Relaxed structures from a DFT study of Cu(cyclo[CH2CH2CHCHCH2CHCHCH]) adsorbed on Al-terminated θ-CuAl2(001)

They can include metastable forms and reference structures, such as a clean host or a free molecule. Learned potentials proposed many of the starting structures, and made any amorphous part.

A slab (Al64C8Cu25H11), relaxed in rev-vdW-DF2 with the first 48 atoms held:
108
Lattice="12.0884 0 0 0 12.0884 0 0 0 25" pbc="T T F"
Al 3.979 0.957 6
Al 10.023 0.957 6
Al 0.957 2.065 6
Al 7.001 2.065 6
Al 5.088 3.979 6
Al 11.132 3.979 6
Al 2.065 5.088 6
Al 8.11 5.088 6
Al 3.979 7.001 6
Al 10.023 7.001 6
Al 0.957 8.11 6
Al 7.001 8.11 6
Al 5.088 10.023 6
Al 11.132 10.023 6
Al 2.065 11.132 6
Al 8.11 11.132 6
Cu 0 0 7.218
Cu 6.044 0 7.218
Cu 3.022 3.022 7.218
Cu 9.066 3.022 7.218
Cu 0 6.044 7.218
Cu 6.044 6.044 7.218
Cu 3.022 9.066 7.218
Cu 9.066 9.066 7.218
Al 2.065 0.957 8.435
Al 8.11 0.957 8.435
Al 5.088 2.065 8.435
Al 11.132 2.065 8.435
Al 0.957 3.979 8.435
Al 7.001 3.979 8.435
Al 3.979 5.088 8.435
Al 10.023 5.088 8.435
Al 2.065 7.001 8.435
Al 8.11 7.001 8.435
Al 5.088 8.11 8.435
Al 11.132 8.11 8.435
Al 0.957 10.023 8.435
Al 7.001 10.023 8.435
Al 3.979 11.132 8.435
Al 10.023 11.132 8.435
Cu 0 0 9.653
Cu 6.044 0 9.653
Cu 3.022 3.022 9.653
Cu 9.066 3.022 9.653
Cu 0 6.044 9.653
Cu 6.044 6.044 9.653
Cu 3.022 9.066 9.653
Cu 9.066 9.066 9.653
Al 3.966 0.93 10.806
Al 10.016 0.938 10.811
Al 0.922 2.09 10.82
Al 6.991 2.067 10.826
Al 5.083 3.958 10.807
Al 11.108 3.998 10.814
Al 2.077 5.105 10.805
Al 3.967 6.99 10.792
Al 0.929 8.117 10.807
Al 7.024 8.067 10.838
Al 5.117 9.984 10.81
Al 11.142 10.019 10.79
Al 2.07 11.13 10.844
Al 8.125 11.123 10.824
Al 8.148 5.13 10.883
Al 10.049 6.988 10.949
Cu 0.037 0.006 12.121
Cu 2.995 3.031 12.115
Cu 9.042 3.046 12.149
Cu 6.044 6.03 12.107
Cu 0.012 6.066 12.105
Cu 9.082 9.006 12.101
Cu 2.993 9.083 12.107
Cu 6.068 12.077 12.116
Al 6.857 3.855 13.044
Al 0.804 9.875 13.049
Al 2.146 0.908 13.09
Al 8.207 0.85 13.079
Al 5.027 2.013 13.146
Al 11.136 2.071 13.11
Al 0.917 3.956 13.084
Al 3.952 5.107 13.112
Al 2.103 6.987 13.096
Al 4.996 8.082 13.109
Al 6.866 10.005 13.144
Al 3.993 11.134 13.124
Al 10.158 11.119 13.189
Al 10.24 4.899 13.308
Al 7.722 7.292 13.458
Al 11.056 8.004 13.508
Cu 8.923 9.37 14.44
H 7.72 5.265 14.829
C 9.758 5.844 15.059
C 8.265 6.204 15.094
C 10.771 6.978 15.255
H 11.763 6.493 15.357
H 9.928 5.064 15.84
H 6.414 8.296 16.168
C 9.718 9.103 16.401
C 7.721 6.602 16.488
C 10.62 7.889 16.505
C 8.332 9.159 16.455
H 10.23 10.067 16.503
H 7.907 10.165 16.583
H 6.806 6.015 16.681
C 7.336 8.065 16.733
H 11.627 8.277 16.733
H 8.446 6.275 17.253
H 10.322 7.284 17.382
H 7.049 8.167 17.799

A slab (Al64C8Cu25H11), relaxed in rev-vdW-DF2 with the first 48 atoms held:
108
Lattice="12.0884 0 0 0 12.0884 0 0 0 25" pbc="T T F"
Al 3.979 0.957 6
Al 10.023 0.957 6
Al 0.957 2.065 6
Al 7.001 2.065 6
Al 5.088 3.979 6
Al 11.132 3.979 6
Al 2.065 5.088 6
Al 8.11 5.088 6
Al 3.979 7.001 6
Al 10.023 7.001 6
Al 0.957 8.11 6
Al 7.001 8.11 6
Al 5.088 10.023 6
Al 11.132 10.023 6
Al 2.065 11.132 6
Al 8.11 11.132 6
Cu 0 0 7.218
Cu 6.044 0 7.218
Cu 3.022 3.022 7.218
Cu 9.066 3.022 7.218
Cu 0 6.044 7.218
Cu 6.044 6.044 7.218
Cu 3.022 9.066 7.218
Cu 9.066 9.066 7.218
Al 2.065 0.957 8.435
Al 8.11 0.957 8.435
Al 5.088 2.065 8.435
Al 11.132 2.065 8.435
Al 0.957 3.979 8.435
Al 7.001 3.979 8.435
Al 3.979 5.088 8.435
Al 10.023 5.088 8.435
Al 2.065 7.001 8.435
Al 8.11 7.001 8.435
Al 5.088 8.11 8.435
Al 11.132 8.11 8.435
Al 0.957 10.023 8.435
Al 7.001 10.023 8.435
Al 3.979 11.132 8.435
Al 10.023 11.132 8.435
Cu 0 0 9.653
Cu 6.044 0 9.653
Cu 3.022 3.022 9.653
Cu 9.066 3.022 9.653
Cu 0 6.044 9.653
Cu 6.044 6.044 9.653
Cu 3.022 9.066 9.653
Cu 9.066 9.066 9.653
Al 3.953 0.919 10.823
Al 10.012 0.924 10.803
Al 0.94 2.074 10.805
Al 7.005 2.067 10.843
Al 5.115 3.965 10.803
Al 11.147 3.964 10.79
Al 2.088 5.085 10.808
Al 8.146 5.112 10.806
Al 3.98 6.991 10.829
Al 10.06 7.015 10.817
Al 7.003 8.134 10.817
Al 5.106 10.021 10.81
Al 2.044 11.104 10.817
Al 8.106 11.135 10.803
Al 0.915 8.151 10.884
Al 11.14 10.05 10.97
Cu 6.043 0.035 12.128
Cu 12.067 0.005 12.105
Cu 3.013 2.994 12.117
Cu 9.052 2.999 12.105
Cu 0.026 6.044 12.106
Cu 6.06 6.074 12.117
Cu 3.012 9.039 12.142
Cu 9.116 9.085 12.101
Al 8.264 0.815 13.046
Al 2.094 0.906 13.079
Al 5.136 2.148 13.091
Al 11.14 2.097 13.091
Al 0.931 3.943 13.107
Al 6.997 3.995 13.118
Al 4.035 5.029 13.142
Al 10.075 5.001 13.115
Al 2.193 6.863 13.05
Al 8.17 6.858 13.092
Al 5.215 8.229 13.07
Al 3.986 11.127 13.117
Al 1.174 10.226 13.316
Al 7.042 10.191 13.252
Al 10.914 7.803 13.366
Al 10.115 11.075 13.57
Cu 8.785 8.913 14.442
H 0.617 7.702 15.115
C 11.803 8.352 15.109
C 0.219 9.802 15.073
H 11.818 11.87 15.092
C 11.27 10.92 15.262
H 1.002 9.916 15.861
H 8.884 7.204 16.341
C 9.467 8.131 16.315
C 10.972 7.922 16.353
H 8.553 11.405 16.38
H 11.125 6.838 16.48
C 8.732 9.293 16.509
H 7.654 9.144 16.659
C 10.665 11.05 16.681
C 9.198 10.67 16.894
H 10.745 0.019 16.985
H 11.39 8.397 17.259
H 11.298 10.496 17.395
H 8.966 10.789 17.971

A slab (Al64C8Cu25H11), relaxed in rev-vdW-DF2 with the first 48 atoms held:
108
Lattice="12.0884 0 0 0 12.0884 0 0 0 25" pbc="T T F"
Al 3.979 0.957 6
Al 10.023 0.957 6
Al 0.957 2.065 6
Al 7.001 2.065 6
Al 5.088 3.979 6
Al 11.132 3.979 6
Al 2.065 5.088 6
Al 8.11 5.088 6
Al 3.979 7.001 6
Al 10.023 7.001 6
Al 0.957 8.11 6
Al 7.001 8.11 6
Al 5.088 10.023 6
Al 11.132 10.023 6
Al 2.065 11.132 6
Al 8.11 11.132 6
Cu 0 0 7.218
Cu 6.044 0 7.218
Cu 3.022 3.022 7.218
Cu 9.066 3.022 7.218
Cu 0 6.044 7.218
Cu 6.044 6.044 7.218
Cu 3.022 9.066 7.218
Cu 9.066 9.066 7.218
Al 2.065 0.957 8.435
Al 8.11 0.957 8.435
Al 5.088 2.065 8.435
Al 11.132 2.065 8.435
Al 0.957 3.979 8.435
Al 7.001 3.979 8.435
Al 3.979 5.088 8.435
Al 10.023 5.088 8.435
Al 2.065 7.001 8.435
Al 8.11 7.001 8.435
Al 5.088 8.11 8.435
Al 11.132 8.11 8.435
Al 0.957 10.023 8.435
Al 7.001 10.023 8.435
Al 3.979 11.132 8.435
Al 10.023 11.132 8.435
Cu 0 0 9.653
Cu 6.044 0 9.653
Cu 3.022 3.022 9.653
Cu 9.066 3.022 9.653
Cu 0 6.044 9.653
Cu 6.044 6.044 9.653
Cu 3.022 9.066 9.653
Cu 9.066 9.066 9.653
Al 10.023 0.974 10.728
Al 8.095 11.133 10.711
Al 3.921 0.904 10.764
Al 0.963 2.05 10.833
Al 7.008 2.061 10.838
Al 5.096 3.972 10.841
Al 11.177 3.961 10.784
Al 2.078 5.109 10.792
Al 8.156 5.143 10.77
Al 3.958 6.993 10.793
Al 10.059 7.057 10.826
Al 7.019 8.104 10.832
Al 5.108 9.977 10.78
Al 2 11.085 10.844
Al 0.946 8.119 10.929
Al 11.14 10.015 10.981
Cu 6.06 -0.001 12.109
Cu 3.031 3.045 12.125
Cu 9.069 3.019 12.113
Cu 6.027 6.043 12.126
Cu 0.032 6.054 12.082
Cu 3.001 9.042 12.085
Cu 9.088 9.138 12.234
Cu 12.024 12.071 12.246
Al 9.316 11.803 12.96
Al 2.125 0.947 13.101
Al 5.028 2.07 13.087
Al 11.263 2.24 13.062
Al 6.99 4.042 13.087
Al 10.024 5.073 13.064
Al 3.799 5.275 13.058
Al 8.133 6.957 13.107
Al 6.835 9.894 13.064
Al 4.009 11.137 13.053
Al 1.047 4.096 13.193
Al 4.971 8.028 13.188
Al 10.931 7.753 13.408
Al 1.921 7.131 13.495
Al 1.36 10.279 13.496
Al 7.574 1.5 13.583
Cu 10.953 10.236 13.665
C 1.163 7.937 15.243
C 11.753 7.644 15.289
H 2.76 9.323 15.267
C 1.655 9.385 15.321
H 11.649 6.561 15.493
H 9.286 9.786 15.615
H 10.383 11.832 15.672
H 0.681 0.021 15.794
C 10.354 9.746 15.862
C 11.001 10.952 15.891
H 1.665 7.359 16.052
C 10.86 8.395 16.307
C 0.267 11.303 16.43
H 9.971 7.766 16.482
C 1.319 10.202 16.586
H 2.241 10.708 16.919
H 11.372 8.482 17.281
H 1.041 9.524 17.41
H 0.099 11.785 17.414
